Relaxed crystal structures

Pb4ZrTi3O12 (I4mm), relaxed in r2SCAN+rVV10:
{"group": "I4mm", "cell": {"a": 7.89, "c": 8.397}, "sites": [["Pb", "8c", 0.2422, 0.2422, 0], ["Zr", "2a", 0, 0, 0.2817], ["Ti", "2a", 0, 0, 0.7708], ["Ti", "4b", 0, 0.5, 0.2713], ["O", "2a", 0, 0, 0.0462], ["O", "2a", 0, 0, 0.5591], ["O", "4b", 0, 0.5, 0.062], ["O", "8d", 0.249, 0, 0.8115], ["O", "8d", 0.2596, 0, 0.3176]]}

GeO (Pca21), relaxed in r2SCAN+rVV10:
{"group": "Pca2_1", "cell": {"a": 5.054, "b": 5.268, "c": 4.739}, "sites": [["Ge", "4a", 0.9628, 0.22, 0.268], ["O", "4a", 0.8768, 0.0951, 0.637]]}

NiTiF6 (P-31m), relaxed in r2SCAN+rVV10:
{"group": "P-31m", "cell": {"a": 4.952, "c": 9.101}, "sites": [["Ni", "2c", "1/3", "2/3", 0], ["Ti", "2e", 0, 0, 0.2738], ["F", "6k", 0.3214, 0, 0.118], ["F", "6k", 0.6844, 0, 0.3576]]}

NiTiC12F6 (P-3), relaxed in r2SCAN+rVV10:
{"group": "P-3", "cell": {"a": 4.912, "c": 19.216}, "sites": [["Ni", "2d", "1/3", "2/3", 0.0001], ["Ti", "2c", 0, 0, 0.1302], ["F", "6g", 0.3192, 0.0004, 0.0571], ["F", "6g", 0.6806, -0.0024, 0.1709], ["C", "2c", 0, 0, 0.3258], ["C", "6g", 0.5, 0, 0.3257], ["C", "2d", "1/3", "2/3", 0.3256], ["C", "6g", 0.8332, 0.6666, 0.3258], ["C", "2d", "1/3", "2/3", 0.5], ["C", "6g", 0.8333, 0.6667, 0.5]]}

NiTiB6N6F6 (P312), relaxed in r2SCAN+rVV10:
{"group": "P312", "cell": {"a": 4.997, "c": 18.807}, "sites": [["Ni", "1c", "1/3", "2/3", 0], ["Ni", "1e", "2/3", "1/3", 0], ["Ti", "2g", 0, 0, 0.1311], ["F", "6l", 0.3213, 0, 0.0563], ["F", "6l", 0.684, -0.0006, 0.1704], ["N", "2g", 0, 0, 0.3248], ["N", "6l", 0.4998, 0, 0.3264], ["B", "2h", "1/3", "2/3", 0.3262], ["B", "6l", 0.8332, 0.6662, 0.326], ["B", "1b", 0, 0, 0.5], ["B", "3k", 0.5, 0.5, 0.5], ["N", "1d", "1/3", "2/3", 0.5], ["N", "3k", 0.8333, 0.1667, 0.5]]}

NiTiB6N6F6 (P-3), relaxed in r2SCAN+rVV10:
{"group": "P-3", "cell": {"a": 4.998, "c": 37.628}, "sites": [["Ni", "2d", "1/3", "2/3", 0.0005], ["Ni", "2c", 0, 0, 0.0587], ["Ti", "2d", "1/3", "2/3", 0.1182], ["Ti", "2d", "2/3", "1/3", 0.1847], ["F", "6g", 0.3354, 0.0049, 0.0289], ["F", "6g", 0.6566, -0.048, 0.0895], ["F", "6g", 0.3911, 0.0019, 0.1465], ["F", "6g", 0.9708, 0.6567, 0.2049], ["N", "2d", "2/3", "1/3", 0.2824], ["N", "6g", 0.1665, 0.3333, 0.283], ["B", "2d", "1/3", "2/3", 0.2829], ["B", "6g", 0.8336, 0.6671, 0.2828], ["B", "2d", "2/3", "1/3", 0.3698], ["B", "6g", 0.1667, 0.3333, 0.3698], ["N", "2d", "1/3", "2/3", 0.3698], ["N", "6g", 0.8333, 0.6667, 0.3698], ["N", "2d", "2/3", "1/3", 0.4566], ["N", "6g", 0.1667, 0.3333, 0.4566], ["B", "2d", "1/3", "2/3", 0.4566], ["B", "6g", 0.8333, 0.6667, 0.4566]]}

NiTiB6N6F6 (P-3), relaxed in r2SCAN+rVV10:
{"group": "P-3", "cell": {"a": 4.998, "c": 74.64}, "sites": [["Ni", "2c", 0, 0, 0.0591], ["Ni", "2d", "2/3", "1/3", 0.0591], ["Ni", "2c", 0, 0, 0.1773], ["Ni", "2d", "1/3", "2/3", 0.1773], ["Ti", "2d", "1/3", "2/3", 0.026], ["Ti", "2d", "1/3", "2/3", 0.0922], ["Ti", "2d", "2/3", "1/3", 0.1442], ["Ti", "2d", "2/3", "1/3", 0.2103], ["F", "6g", 0.648, 0.6657, 0.0161], ["F", "6g", 0.0121, 0.6667, 0.0449], ["F", "6g", 0.6546, 0.6667, 0.0733], ["F", "6g", 0.0177, 0.6657, 0.1021], ["F", "6g", 0.9823, 0.3343, 0.1343], ["F", "6g", 0.3454, 0.3333, 0.1631], ["F", "6g", 0.9879, 0.3333, 0.1915], ["F", "6g", 0.3513, 0.334, 0.2202], ["N", "2d", "2/3", "1/3", 0.2591], ["N", "6g", 0.1665, 0.3333, 0.2595], ["B", "2d", "1/3", "2/3", 0.2595], ["B", "6g", 0.8337, 0.6671, 0.2594], ["B", "2d", "2/3", "1/3", 0.3033], ["B", "6g", 0.1667, 0.3333, 0.3032], ["N", "2d", "1/3", "2/3", 0.3033], ["N", "6g", 0.8333, 0.6667, 0.3032], ["N", "2d", "2/3", "1/3", 0.347], ["N", "6g", 0.1667, 0.3333, 0.347], ["B", "2d", "1/3", "2/3", 0.347], ["B", "6g", 0.8333, 0.6667, 0.347], ["B", "2d", "2/3", "1/3", 0.3907], ["B", "6g", 0.1667, 0.3333, 0.3907], ["N", "2d", "1/3", "2/3", 0.3907], ["N", "6g", 0.8333, 0.6667, 0.3907], ["N", "2d", "2/3", "1/3", 0.4344], ["N", "6g", 0.1667, 0.3333, 0.4344], ["B", "2d", "1/3", "2/3", 0.4344], ["B", "6g", 0.8333, 0.6667, 0.4344], ["B", "2d", "2/3", "1/3", 0.4781], ["B", "6g", 0.1667, 0.3333, 0.4781], ["N", "2d", "1/3", "2/3", 0.4781], ["N", "6g", 0.8333, 0.6667, 0.4781]]}

NiTiB6N6F6 (P312), relaxed in r2SCAN+rVV10:
{"group": "P312", "cell": {"a": 4.998, "c": 56.03}, "sites": [["Ni", "1c", "1/3", "2/3", 0], ["Ni", "1e", "2/3", "1/3", 0], ["Ni", "2g", 0, 0, 0.1574], ["Ni", "2i", "2/3", "1/3", 0.1575], ["Ti", "2g", 0, 0, 0.044], ["Ti", "2h", "1/3", "2/3", 0.1134], ["Ti", "2h", "1/3", "2/3", 0.2015], ["F", "6l", 0.3213, 0, 0.0189], ["F", "6l", 0.6843, -0.001, 0.0573], ["F", "6l", 0.649, 0.6677, 0.1002], ["F", "6l", 0.012, 0.6665, 0.1385], ["F", "6l", 0.6546, 0.6668, 0.1763], ["F", "6l", 0.0173, 0.666, 0.2146], ["N", "2h", "1/3", "2/3", 0.2665], ["N", "6l", 0.8331, 0.6667, 0.267], ["B", "2i", "2/3", "1/3", 0.2669], ["B", "6l", 0.1665, 0.3329, 0.2669], ["B", "2h", "1/3", "2/3", 0.3253], ["B", "6l", 0.8333, 0.6667, 0.3252], ["N", "2i", "2/3", "1/3", 0.3253], ["N", "6l", 0.1667, 0.3333, 0.3252], ["N", "2h", "1/3", "2/3", 0.3835], ["N", "6l", 0.8333, 0.6667, 0.3835], ["B", "2i", "2/3", "1/3", 0.3835], ["B", "6l", 0.1667, 0.3333, 0.3835], ["B", "2h", "1/3", "2/3", 0.4418], ["B", "6l", 0.8333, 0.6667, 0.4418], ["N", "2i", "2/3", "1/3", 0.4418], ["N", "6l", 0.1667, 0.3333, 0.4418], ["N", "1d", "1/3", "2/3", 0.5], ["N", "3k", 0.8333, 0.1667, 0.5], ["B", "1f", "2/3", "1/3", 0.5], ["B", "3k", 0.1667, 0.8333, 0.5]]}

NiTiB6N6F6 (P312), relaxed in r2SCAN:
{"group": "P312", "cell": {"a": 5.001, "c": 19.588}, "sites": [["Ni", "1c", "1/3", "2/3", 0], ["Ni", "1e", "2/3", "1/3", 0], ["Ti", "2g", 0, 0, 0.1268], ["F", "6l", 0.3217, 0, 0.0544], ["F", "6l", 0.6863, -0.0003, 0.1653], ["N", "2g", 0, 0, 0.3234], ["N", "6l", 0.4999, 0, 0.3244], ["B", "2h", "1/3", "2/3", 0.3243], ["B", "6l", 0.8332, 0.6663, 0.3242], ["B", "1b", 0, 0, 0.5], ["B", "3k", 0.5, 0.5, 0.5], ["N", "1d", "1/3", "2/3", 0.5], ["N", "3k", 0.8333, 0.1667, 0.5]]}
